Relaxed structures from a DFT study of OH adsorbed on β-Si3N4(0001) with 6.0 OH and 6.0 NH per nm²

They can include metastable forms and reference structures, such as a clean host or a free molecule. Learned potentials proposed many of the starting structures, and made any amorphous part.

A slab (H37N60O10Si45, net moment 1 μB), relaxed in r2SCAN+rVV10 with the first 60 atoms held:
152
Lattice="13.1581 0 0 -6.5791 11.3953 0 0 0 25" pbc="T T F"
H 10.907 0.976 5
H 6.859 1.361 5
H 1.971 1.461 5
H 4.328 4.775 5
H 0.28 5.159 5
H 8.55 5.26 5
H -2.251 8.573 5
H 6.859 8.957 5
H 1.971 9.058 5
H 4.546 1.866 5.36
H -0.657 2.727 5.36
H 9.268 3.005 5.359
H -2.033 5.664 5.36
H 5.922 6.525 5.36
H 2.689 6.803 5.359
H 4.546 9.463 5.36
H -0.657 10.323 5.36
H -3.89 10.602 5.359
N 8.772 0 6.197
Si 10.487 0.212 6.197
Si 7.731 1.379 6.197
Si 1.52 2.207 6.197
N -0.203 2.392 6.197
N 4.609 2.426 6.197
N 8.752 2.779 6.197
N 2.193 3.798 6.197
Si 3.908 4.011 6.197
Si 1.152 5.177 6.197
Si 8.099 6.006 6.197
N -1.97 6.225 6.197
N 6.376 6.191 6.197
N 2.173 6.577 6.197
N -4.386 7.597 6.197
Si -2.672 7.809 6.197
Si 7.731 8.975 6.197
Si 1.52 9.804 6.197
N -0.203 9.989 6.197
N 4.609 10.023 6.197
N -4.406 10.375 6.197
N 4.386 0 7.649
N 10.985 1.02 7.649
N 1.97 1.372 7.649
N 6.782 1.406 7.649
Si 5.059 1.591 7.649
Si -1.152 2.42 7.649
Si 9.251 3.586 7.649
N -2.193 3.799 7.649
N 4.406 4.818 7.649
N 0.203 5.205 7.649
N 8.549 5.171 7.649
Si -1.52 5.389 7.649
Si 5.427 6.218 7.649
Si 2.672 7.384 7.649
N 4.386 7.597 7.649
N -2.173 8.617 7.649
N 1.97 8.969 7.649
N 6.782 9.003 7.649
Si 5.059 9.188 7.649
Si -1.152 10.017 7.649
Si -3.908 11.183 7.649
N 8.766 -0.001 9.107
Si 10.486 0.202 9.101
Si 7.737 1.392 9.1
Si 1.511 2.213 9.101
N -0.218 2.396 9.098
N 4.617 2.411 9.1
N 8.762 2.793 9.1
N 2.195 3.804 9.106
Si 3.915 3.998 9.101
Si 1.158 5.191 9.102
Si 8.084 6.005 9.101
N -1.961 6.21 9.1
N 6.359 6.191 9.1
N 2.182 6.592 9.1
N -4.382 7.592 9.106
Si -2.663 7.797 9.102
Si 7.74 8.98 9.101
Si 1.504 9.803 9.102
N -0.221 9.989 9.1
N 4.613 10.009 9.098
N -4.396 10.386 9.098
N 10.949 1.022 10.544
N 1.989 1.402 10.544
N 0.217 5.212 10.548
N -2.174 8.601 10.548
N 1.956 8.977 10.548
N 6.799 8.971 10.543
N 4.394 0.004 10.644
N 6.802 1.438 10.551
Si 5.077 1.586 10.569
Si -1.172 2.409 10.561
Si 9.246 3.604 10.569
N 10.958 3.804 10.644
N 4.423 4.786 10.551
N 8.512 5.172 10.551
Si -1.504 5.385 10.572
Si 5.414 6.205 10.569
Si 2.668 7.4 10.572
N 4.385 7.588 10.644
Si 5.079 9.175 10.561
Si -1.164 10.006 10.572
Si -3.907 11.206 10.561
N -0.152 2.406 11.914
N 4.568 10.059 11.914
N -4.419 10.322 11.914
Si 10.489 0.228 12.048
Si 7.737 1.354 12.024
Si 1.532 2.198 12.048
N 4.562 2.438 11.974
N 8.764 2.732 11.973
Si 3.883 4.017 12.024
Si 1.142 5.134 12.03
Si 8.116 6.024 12.024
N 6.409 6.224 11.974
N -2.019 6.259 11.954
N 2.168 6.518 11.954
Si -2.704 7.839 12.03
Si 7.716 8.969 12.049
Si 1.561 9.817 12.03
N -0.149 10.014 11.954
N 8.778 0.007 12.127
N 2.196 3.79 12.126
N 8.762 7.598 12.126
H 4.127 1.814 12.654
H 9.522 2.668 12.655
H -2.414 5.641 12.662
H 2.901 6.484 12.662
H 6.086 6.912 12.655
H -0.487 10.665 12.662
H -0.663 2.473 12.789
H 4.763 9.582 12.789
H -4.104 10.729 12.789
O 11.013 1.027 13.34
O 1.965 1.345 13.339
O 6.761 1.324 13.329
H 6.042 1.971 13.276
H 8.429 4.247 13.277
O 4.344 4.878 13.329
H 5.265 5.176 13.277
O 8.631 5.193 13.329
H -0.499 5.812 13.321
H 1.795 8.056 13.32
H -1.297 8.922 13.321
O 6.759 9.023 13.339
O 0.202 5.148 13.355
O -2.223 8.647 13.355
O 2.019 8.995 13.354
H 11.899 0.63 13.747
H 1.182 0.777 13.748
H 6.659 9.989 13.746
O 13.156 -0.001 14.193
H 6.577 11.389 15.155

A slab (H37N60O10Si45, net moment 1 μB), relaxed in r2SCAN+rVV10 with the first 60 atoms held:
152
Lattice="13.1581 0 0 -6.5791 11.3953 0 0 0 25" pbc="T T F"
H 10.907 0.976 5
H 6.859 1.361 5
H 1.971 1.461 5
H 4.328 4.775 5
H 0.28 5.159 5
H 8.55 5.26 5
H -2.251 8.573 5
H 6.859 8.957 5
H 1.971 9.058 5
H 4.546 1.866 5.36
H -0.657 2.727 5.36
H 9.268 3.005 5.359
H -2.033 5.664 5.36
H 5.922 6.525 5.36
H 2.689 6.803 5.359
H 4.546 9.463 5.36
H -0.657 10.323 5.36
H -3.89 10.602 5.359
N 8.772 0 6.197
Si 10.487 0.212 6.197
Si 7.731 1.379 6.197
Si 1.52 2.207 6.197
N -0.203 2.392 6.197
N 4.609 2.426 6.197
N 8.752 2.779 6.197
N 2.193 3.798 6.197
Si 3.908 4.011 6.197
Si 1.152 5.177 6.197
Si 8.099 6.006 6.197
N -1.97 6.225 6.197
N 6.376 6.191 6.197
N 2.173 6.577 6.197
N -4.386 7.597 6.197
Si -2.672 7.809 6.197
Si 7.731 8.975 6.197
Si 1.52 9.804 6.197
N -0.203 9.989 6.197
N 4.609 10.023 6.197
N -4.406 10.375 6.197
N 4.386 0 7.649
N 10.985 1.02 7.649
N 1.97 1.372 7.649
N 6.782 1.406 7.649
Si 5.059 1.591 7.649
Si -1.152 2.42 7.649
Si 9.251 3.586 7.649
N -2.193 3.799 7.649
N 4.406 4.818 7.649
N 0.203 5.205 7.649
N 8.549 5.171 7.649
Si -1.52 5.389 7.649
Si 5.427 6.218 7.649
Si 2.672 7.384 7.649
N 4.386 7.597 7.649
N -2.173 8.617 7.649
N 1.97 8.969 7.649
N 6.782 9.003 7.649
Si 5.059 9.188 7.649
Si -1.152 10.017 7.649
Si -3.908 11.183 7.649
Si 10.489 0.2 9.104
Si 7.737 1.395 9.103
Si 1.506 2.212 9.104
N -0.219 2.394 9.095
N 4.62 2.413 9.095
N 8.761 2.794 9.097
N 2.196 3.807 9.113
Si 3.922 3.998 9.104
Si 1.158 5.199 9.105
Si 8.082 6.003 9.101
N -1.962 6.206 9.098
N 6.358 6.19 9.097
N 2.186 6.594 9.098
N -4.382 7.59 9.107
Si -2.661 7.793 9.104
Si 7.739 8.98 9.104
Si 1.5 9.802 9.104
N -0.223 9.99 9.097
N 4.62 10.01 9.099
N -4.395 10.381 9.095
N 2.187 11.394 9.109
N 10.958 1.014 10.543
N 1.981 1.399 10.527
N 6.798 1.441 10.55
N 0.219 5.228 10.548
N 8.516 5.17 10.549
N 1.94 8.972 10.55
N 6.803 8.976 10.548
N 4.388 0.001 10.632
Si 5.077 1.588 10.565
Si -1.161 2.394 10.567
Si 9.246 3.603 10.566
N -2.191 3.796 10.649
N 4.428 4.789 10.551
Si -1.499 5.383 10.568
Si 5.415 6.207 10.566
Si 2.665 7.407 10.57
N -2.166 8.593 10.551
Si 5.089 9.189 10.569
Si -1.168 10.001 10.568
Si -3.92 11.217 10.553
N 4.386 7.598 10.653
N -0.135 2.395 11.922
N 4.581 10.072 11.932
N -4.427 10.344 11.925
Si 10.475 0.228 12.026
Si 7.728 1.361 12.02
N 4.561 2.429 11.976
N 8.762 2.735 11.973
Si 3.893 4.012 12.018
Si 1.146 5.137 12.021
Si 8.119 6.024 12.015
N -2.018 6.245 11.959
N 6.413 6.227 11.97
N 2.175 6.519 11.959
Si -2.69 7.831 12.03
Si 7.733 8.969 12.031
Si 1.545 9.818 12.022
N -0.164 10.02 11.961
N 8.767 0.007 12.119
Si 1.56 2.167 12.053
N 2.2 3.789 12.114
N -4.385 7.6 12.12
H 4.046 1.815 12.618
H 9.523 2.661 12.648
H -2.446 5.627 12.647
H 2.926 6.457 12.646
H -0.488 10.7 12.648
H 6.09 6.914 12.651
H -0.589 2.733 12.764
H 4.499 9.503 12.767
H -4.128 10.804 12.785
H 5.995 1.933 13.235
O 10.915 1.078 13.336
O 2.064 1.316 13.292
O 6.749 1.325 13.322
H 8.437 4.249 13.26
O 4.35 4.878 13.322
O 0.195 5.129 13.34
H 5.271 5.177 13.265
O 8.634 5.197 13.323
H -0.526 5.774 13.284
H 1.829 8.05 13.287
H -1.3 8.956 13.295
O 2.032 8.995 13.339
O -2.211 8.637 13.355
O 6.79 8.963 13.351
H 11.773 0.814 13.747
H 6.651 9.847 13.764
H 0.891 0.616 14.004
O 0.073 0.119 14.375
H 0.146 0.167 15.333
